Relaxed structures from a DFT study of Si on C's site near the interface of SiO2 on the polar faces of 4H-SiC

They can include metastable forms and reference structures, such as a clean host or a free molecule. Learned potentials proposed many of the starting structures, and made any amorphous part.

A periodic cell (C181H16O126Si241, charge -1, net moment 1 μB), relaxed in HSE06:
564
Lattice="10.6704 11.089 0 -11.524 11.089 0 -0.8096 0.6209 25.9901" pbc="T T T"
C 4.12 4.613 0.377
C 3.201 7.722 0.54
C 3.63 15.735 0.514
C 1.905 2.384 0.636
Si 0.588 3.709 0.641
C -7.928 7.641 0.634
C -6.58 12.735 0.638
C -1.168 3.046 0.71
C -4.938 6.869 0.72
C 6.156 6.879 0.69
C -2.816 9.038 0.72
C 8.271 9.049 0.717
C -3.559 12.144 0.749
C 4.51 12.734 0.661
C 0.542 16.406 0.736
Si 2.821 5.906 0.818
C -1.862 6.045 0.803
C 0.181 8.313 0.836
C -5.789 9.826 0.785
C 5.312 9.84 0.795
C -8.786 10.591 0.757
C 2.323 10.582 0.754
C -0.673 11.22 0.785
C 10.418 11.228 0.768
C 7.505 12.128 0.769
C 1.461 13.491 0.774
C -1.505 14.154 0.804
C -4.478 14.99 0.787
C 6.595 14.993 0.811
C -2.337 17.172 0.817
C -0.244 19.399 0.812
C 1.094 5.435 0.981
Si -7.911 14.001 1.202
Si 3.203 13.999 1.246
Si 2.325 16.956 1.179
Si -3.22 7.311 1.341
Si -6.218 8.095 1.341
Si 4.885 8.112 1.329
Si -9.203 8.845 1.346
Si 1.894 8.842 1.342
Si -4.061 10.332 1.284
Si 7.031 10.342 1.301
Si -5.781 16.232 1.28
Si 5.306 16.228 1.315
Si -2.355 4.32 1.406
Si -1.114 9.517 1.403
Si -7.063 11.056 1.358
Si 4.035 11.059 1.374
Si -10.078 11.802 1.377
Si 1.035 11.771 1.388
Si -4.927 13.277 1.362
Si 6.163 13.278 1.387
Si 0.183 14.685 1.401
Si -2.778 15.422 1.404
Si -0.652 17.694 1.445
Si -3.67 18.427 1.355
Si -1.542 20.616 1.383
Si -0.199 6.606 1.491
Si -1.891 12.469 1.515
Si 9.2 12.488 1.491
Si 2.739 5.841 3.031
C -7.893 13.929 3.143
C 2.323 16.945 3.131
C -3.25 7.332 3.231
C -6.229 8.077 3.223
C 4.923 8.137 3.224
C 1.885 8.897 3.242
C -4.067 10.323 3.2
C 7.041 10.336 3.21
C -7.056 11.02 3.238
C -4.931 13.251 3.246
C 3.194 14.003 3.173
C -5.731 16.197 3.194
C 5.293 16.211 3.212
C -3.642 18.423 3.24
C 1.475 19.907 3.233
C 0.543 3.563 3.272
C -2.371 4.364 3.276
C -0.319 6.621 3.342
C -1.111 9.548 3.282
C 4.032 11.055 3.254
C -10.064 11.769 3.257
C 1.034 11.802 3.268
C -1.924 12.495 3.347
C 9.148 12.476 3.328
C 6.156 13.255 3.265
C 0.198 14.72 3.275
C -2.76 15.453 3.273
C -0.646 17.677 3.297
C -1.526 20.626 3.264
Si -4.52 8.58 3.833
Si 6.615 8.614 3.843
Si -8.336 12.243 3.843
Si -6.227 14.485 3.843
Si 1.918 15.229 3.828
Si 4.019 17.439 3.83
Si 0.175 1.918 3.902
Si 2.228 3.902 3.866
Si -0.634 4.825 3.884
Si -3.66 5.601 3.858
Si 4.646 6.414 3.915
Si 1.331 7.238 3.939
Si -1.572 7.831 3.912
Si -7.494 9.308 3.864
Si 3.605 9.327 3.88
Si 0.604 10.085 3.888
Si -2.38 10.77 3.909
Si 8.724 10.77 3.901
Si -5.358 11.526 3.862
Si 5.742 11.533 3.874
Si 2.756 12.287 3.864
Si -0.221 13.013 3.929
Si -3.228 13.736 3.897
Si 7.87 13.734 3.897
Si 4.88 14.49 3.857
Si -1.066 15.949 3.899
Si -4.049 16.684 3.855
Si 1.071 18.177 3.852
Si -1.939 18.911 3.889
Si 0.189 21.135 3.874
C -4.516 8.576 5.737
C 6.595 8.581 5.745
C -6.218 14.483 5.749
C 1.917 15.225 5.74
C 4.023 17.442 5.734
C 1.067 18.172 5.749
C 0.187 1.887 5.802
C 2.338 4.1 5.776
C -0.662 4.866 5.787
C -3.661 5.608 5.753
C 4.496 6.368 5.793
C 1.466 7.113 5.807
C -1.534 7.831 5.794
C -7.493 9.311 5.761
C 3.605 9.313 5.777
C 0.615 10.052 5.786
C -2.381 10.771 5.789
C 8.721 10.764 5.784
C -5.359 11.516 5.756
C 5.74 11.516 5.766
C -8.342 12.263 5.755
C 2.755 12.274 5.768
C -0.229 13.002 5.803
C -3.23 13.734 5.777
C 7.868 13.73 5.78
C 4.882 14.481 5.756
C -1.078 15.95 5.777
C -4.073 16.693 5.75
C -1.939 18.907 5.773
C 0.193 21.125 5.772
Si 0.624 3.625 6.381
Si -2.367 4.373 6.375
Si 2.761 5.847 6.357
Si -0.24 6.589 6.392
Si -3.245 7.339 6.372
Si -6.217 8.076 6.371
Si 4.896 8.09 6.4
Si -9.193 8.809 6.386
Si 1.901 8.824 6.417
Si -1.095 9.548 6.408
Si -4.089 10.288 6.396
Si 7.017 10.291 6.402
Si -7.065 11.034 6.388
Si 4.035 11.037 6.398
Si -10.051 11.766 6.397
Si 1.052 11.774 6.411
Si -1.949 12.498 6.389
Si 9.151 12.491 6.39
Si -4.944 13.237 6.376
Si 6.16 13.237 6.382
Si -7.915 13.98 6.4
Si 3.186 13.993 6.393
Si 0.215 14.731 6.385
Si -2.792 15.46 6.377
Si -5.779 16.205 6.383
Si 5.301 16.211 6.364
Si 2.335 16.944 6.384
Si -0.642 17.68 6.371
Si -3.658 18.427 6.363
Si -1.514 20.633 6.396
C -5.374 5.121 8.249
C -3.243 7.341 8.247
C -0.639 17.68 8.248
C -3.662 18.43 8.24
C 0.637 3.632 8.267
C -2.372 4.365 8.258
C 2.758 5.85 8.273
C -0.222 6.592 8.266
C -6.214 8.072 8.268
C 4.889 8.082 8.287
C -9.192 8.805 8.279
C 1.906 8.816 8.3
C -1.088 9.547 8.292
C -4.086 10.287 8.289
C 7.013 10.29 8.294
C -7.063 11.027 8.287
C 4.033 11.032 8.296
C -10.044 11.765 8.293
C 1.051 11.772 8.301
C -1.948 12.489 8.262
C 9.145 12.487 8.265
C -4.943 13.221 8.261
C 6.151 13.224 8.267
C -7.907 13.974 8.297
C 3.185 13.984 8.292
C 0.219 14.727 8.264
C -2.791 15.454 8.255
C -5.791 16.203 8.26
C 2.331 16.939 8.283
C -1.514 20.633 8.283
Si -1.941 6.12 8.832
Si -4.53 14.949 8.842
Si 6.563 14.955 8.838
Si -2.361 17.212 8.825
Si -1.061 3.112 8.852
Si 1.051 5.351 8.906
Si -4.938 6.839 8.892
Si -7.911 7.574 8.915
Si 3.187 7.572 8.917
Si 0.195 8.309 8.908
Si -2.803 9.053 8.905
Si -5.791 9.791 8.921
Si 5.309 9.798 8.933
Si -8.767 10.531 8.913
Si 2.332 10.536 8.927
Si -11.762 11.276 8.906
Si -0.665 11.276 8.913
Si -3.65 12.014 8.915
Si 7.447 12.016 8.92
Si -6.64 12.745 8.943
Si 4.455 12.751 8.944
Si -9.617 13.497 8.923
Si 1.483 13.5 8.93
Si -1.482 14.202 8.851
Si -7.493 15.703 8.914
Si 3.606 15.706 8.92
Si 0.625 16.444 8.912
Si -5.359 17.928 8.893
Si -0.23 19.399 8.899
Si -3.228 20.144 8.903
C -1.048 3.097 10.713
C -1.939 6.124 10.679
C -1.47 14.186 10.712
C -4.538 14.938 10.69
C 6.553 14.941 10.689
C -2.361 17.214 10.673
C 1.052 5.347 10.819
C -4.935 6.834 10.788
C -7.906 7.572 10.821
C 3.193 7.573 10.823
C 0.193 8.301 10.797
C -2.803 9.049 10.799
C -5.789 9.787 10.826
C 5.309 9.793 10.834
C -8.77 10.528 10.803
C 2.327 10.533 10.812
C -11.766 11.279 10.799
C -0.668 11.28 10.804
C -3.645 12.015 10.826
C 7.45 12.017 10.831
C -9.616 13.502 10.83
C 1.48 13.505 10.835
C -7.486 15.702 10.822
C 3.609 15.703 10.827
C 0.624 16.436 10.821
C -5.357 17.924 10.788
C -0.234 19.389 10.79
C -3.229 20.139 10.798
C -6.642 12.741 10.87
C 4.452 12.746 10.873
Si -2.368 4.357 11.092
Si -2.791 15.447 11.092
Si -5.328 5.097 11.39
Si 2.764 5.848 11.448
Si -0.259 6.564 11.394
Si -3.218 7.302 11.387
Si -9.201 8.804 11.415
Si 1.896 8.804 11.418
Si -1.085 9.547 11.396
Si -4.077 10.283 11.436
Si 7.02 10.285 11.442
Si -10.053 11.769 11.404
Si 1.044 11.77 11.413
Si -5.753 16.185 11.384
Si -0.685 17.655 11.394
Si -3.642 18.393 11.386
Si -1.511 20.637 11.392
Si -1.511 1.43 11.454
Si 0.602 3.625 11.452
Si -6.198 8.064 11.463
Si 4.9 8.065 11.463
Si -7.076 11.001 11.478
Si 4.02 11.005 11.484
Si -1.937 12.519 11.455
Si -4.918 13.255 11.45
Si 6.177 13.258 11.453
Si -7.923 13.993 11.494
Si 3.173 13.995 11.503
Si 0.176 14.715 11.459
Si 2.336 16.937 11.453
C -2.36 4.338 12.816
C -2.784 15.428 12.815
C -5.281 5.082 13.27
C -0.286 6.531 13.294
C -3.198 7.269 13.281
C -9.22 8.797 13.289
C 1.878 8.797 13.292
C -1.082 9.559 13.264
C -4.077 10.279 13.324
C 7.02 10.281 13.33
C -10.048 11.768 13.262
C 1.048 11.768 13.27
C -5.706 16.171 13.264
C -0.712 17.621 13.293
C -3.623 18.359 13.28
C -1.508 20.648 13.261
C -1.515 1.453 13.433
C 0.563 3.627 13.404
C 2.786 5.861 13.351
C -6.18 8.056 13.405
C 4.92 8.057 13.404
C -7.078 10.98 13.401
C 4.017 10.982 13.405
C -1.942 12.542 13.433
C -4.902 13.267 13.381
C 6.193 13.268 13.386
C 0.135 14.716 13.412
C 2.356 16.949 13.358
C -7.94 14.011 13.455
C 3.153 14.011 13.467
Si -0.904 4.793 13.84
Si -3.46 5.437 13.79
Si -1.502 7.813 13.84
Si -1.331 15.884 13.843
Si -3.886 16.527 13.787
Si -1.928 18.904 13.839
Si -2.742 2.882 13.874
Si -6.543 6.299 13.921
Si 4.556 6.298 13.914
Si 1.42 7.071 13.889
Si -10.48 10.047 13.877
Si 0.616 10.045 13.882
Si -2.37 10.774 13.928
Si 8.729 10.775 13.93
Si -3.169 13.972 13.872
Si 0.992 18.163 13.89
Si 0.224 1.875 13.989
Si 2.248 4.196 14.025
Si -4.434 8.526 13.955
Si 6.665 8.526 13.957
Si -7.544 9.215 14.029
Si 3.555 9.216 14.03
Si -5.354 11.517 13.957
Si 5.74 11.518 13.963
Si -8.364 12.237 13.957
Si 2.731 12.236 13.968
Si -0.204 12.962 13.996
Si -6.175 14.504 13.953
Si 4.92 14.504 13.961
Si 1.818 15.286 14.041
C -2.377 4.408 15.131
C -2.806 15.498 15.13
H 1.26 7.141 15.336
H 0.831 18.234 15.337
O 4.798 6.161 15.543
O -1.558 7.939 15.47
O -10.428 10.213 15.521
O 0.666 10.206 15.527
O -1.981 19.028 15.469
O 0.428 1.657 15.65
O 2 4.482 15.639
O -6.307 6.16 15.55
O -4.106 8.557 15.586
O 6.995 8.555 15.587
O -7.778 8.934 15.646
O 3.326 8.94 15.647
O -2.365 10.507 15.559
O 8.737 10.505 15.56
O -5.451 11.518 15.573
O 5.624 11.52 15.578
O -8.573 12.116 15.587
O 2.519 12.11 15.599
O -6.011 14.716 15.584
O 5.08 14.717 15.592
O -0.001 12.739 15.657
O 1.561 15.57 15.658
Si -2.611 8.995 16.12
Si -3.033 20.083 16.122
H -2.392 4.448 16.216
Si -9.996 11.63 16.211
Si 1.096 11.62 16.224
H -2.825 15.538 16.215
Si -6.336 16.002 16.509
Si 4.753 16.002 16.517
H -0.707 1.744 17.073
Si 2.403 5.133 17.07
O 2.442 6.746 17.073
Si -8.031 8.237 17.102
Si 3.084 8.237 17.102
Si -5.289 11.813 17.135
Si 5.787 11.819 17.14
H -1.117 12.845 17.076
Si 1.967 16.218 17.093
O 2.003 17.832 17.084
O -4.058 12.835 17.32
O 7.012 12.85 17.311
O -7.643 15.664 17.393
O 3.448 15.66 17.404
O -5.252 16.358 17.646
O -4.832 5.269 17.653
O -2.348 8.926 17.687
O -6.62 12.523 17.731
O 4.454 12.521 17.75
O -2.767 20.011 17.688
O -6.574 8.172 17.783
O 4.546 8.165 17.773
O -5.019 10.378 17.846
O 6.076 10.386 17.849
O -9.879 11.482 17.811
O 1.207 11.462 17.825
O -1.094 1.512 17.926
O -1.49 12.623 17.938
O -9.026 9.086 18.055
O 2.097 9.081 18.066
O 1.498 4.573 18.282
O 1.078 15.67 18.326
Si -2.904 13.215 18.383
Si 8.172 13.218 18.371
O -2.388 3.75 18.491
O -2.814 14.837 18.516
Si -5.523 9.048 18.623
Si 5.582 9.05 18.623
O -2.154 6.453 18.692
O -2.582 17.536 18.699
Si -2.715 7.958 18.922
Si -9.626 10.31 18.928
Si 1.476 10.29 18.944
Si -3.13 19.047 18.928
O -4.326 8.042 19.026
O -4.74 19.146 19.041
Si -6.967 13.285 19.119
Si 4.12 13.286 19.142
Si -5.218 5.016 19.247
O -8.529 13.667 19.212
Si -5.651 16.11 19.238
O 2.56 13.681 19.263
O -6.045 14.556 19.395
O 5.052 14.553 19.403
Si -2.399 5.043 19.468
Si -2.835 16.134 19.485
Si 1.891 3.681 19.589
Si 1.457 14.785 19.645
H -6.263 5.912 19.733
O 0.083 9.954 19.679
H -6.699 17.007 19.713
O -0.362 21.099 19.652
O -3.326 12.499 19.771
O 7.738 12.514 19.761
O -6.237 9.545 19.967
O 4.85 9.54 19.959
O 0.536 2.961 20.101
O -3.87 5.2 20.123
O -8.588 10.645 20.146
O -4.311 16.296 20.127
O 2.508 10.643 20.162
O 0.102 14.08 20.177
O -2.064 8.559 20.255
O -6.571 12.24 20.275
O 4.522 12.238 20.293
O -2.454 19.635 20.255
O -1.295 4.81 20.613
O -1.748 15.911 20.65
Si 4.06 10.743 20.663
Si -7.04 10.75 20.655
O 2.457 4.627 20.802
Si -1.003 9.624 20.832
Si -1.43 20.747 20.812
O 2.011 15.721 20.874
Si -0.486 3.543 21.226
O -1.826 10.931 21.316
O 9.22 10.927 21.299
Si -2.829 12.204 21.274
Si 8.242 12.221 21.263
Si -0.94 14.658 21.288
O -1.523 2.411 21.683
O -1.97 13.508 21.724
O 1.067 6.637 21.756
O 0.635 17.756 21.762
Si 1.687 5.183 22.124
O -0.276 8.912 22.092
O -0.646 20.082 22.064
O 4.549 10.631 22.201
O -6.574 10.651 22.2
O -4.158 11.973 22.187
O 6.916 12.022 22.189
Si 1.232 16.304 22.178
O 0.47 4.129 22.4
O -0.011 15.276 22.481
Si 0.193 7.536 22.781
Si -0.211 18.704 22.765
Si -5.454 11.474 23.05
Si 5.621 11.514 23.053
O -1.091 6.647 23.237
O -1.538 17.875 23.224
O 2.6 5.414 23.438
O 2.108 16.541 23.514
O 4.736 12.624 23.788
O -6.259 12.59 23.853
O -2.675 4.402 24.015
O 1.183 7.872 24.033
O 0.755 18.98 24.038
O -2.691 15.558 24.129
O 3.958 8.23 24.23
O 2.347 10.171 24.238
O -7.258 14.756 24.16
O -6.405 17.119 24.249
O -1.532 2.007 24.298
O -6.042 6.024 24.314
O -7.136 8.244 24.298
O -4.366 8.199 24.347
O -8.774 10.122 24.328
O -4.916 10.582 24.266
O 6.182 10.671 24.296
O -0.007 11.285 24.345
O -11.109 11.376 24.33
O -8.845 12.674 24.346
O -1.777 13.131 24.337
O 3.757 14.802 24.258
O -4.83 19.358 24.294
Si -1.603 5.623 24.387
O -2.372 10.381 24.366
O 2.186 12.728 24.394
O -2.788 21.451 24.366
Si -7.749 16.218 24.522
Si -1.93 16.971 24.497
Si 3.261 16.262 24.624
Si 2.459 8.633 24.698
Si -7.391 13.281 24.742
Si -5.772 7.528 24.85
Si 5.325 7.542 24.805
Si -8.65 8.58 24.776
Si 3.664 13.303 24.763
Si -3.754 9.654 24.861
Si 7.325 9.691 24.854
Si -9.607 11.361 24.904
Si 1.496 11.361 24.9
Si -1.468 11.644 24.916
Si 9.601 11.666 24.898
Si -2.52 3.098 25.002
O -0.341 4.8 24.971
Si -2.728 14.221 25.075
O -0.524 16.764 25.316
O -2.397 6.661 25.376
O -4.075 13.239 25.363
O 6.84 13.206 25.363
O -2.967 17.861 25.374
H 1.212 2.821 25.55
H -0.664 8.853 25.735
H -6.618 10.449 25.682
H 4.481 10.483 25.692
H 0.572 14.125 25.67
H -5.246 15.587 25.683
H 5.812 15.597 25.707
H -1.08 19.975 25.708
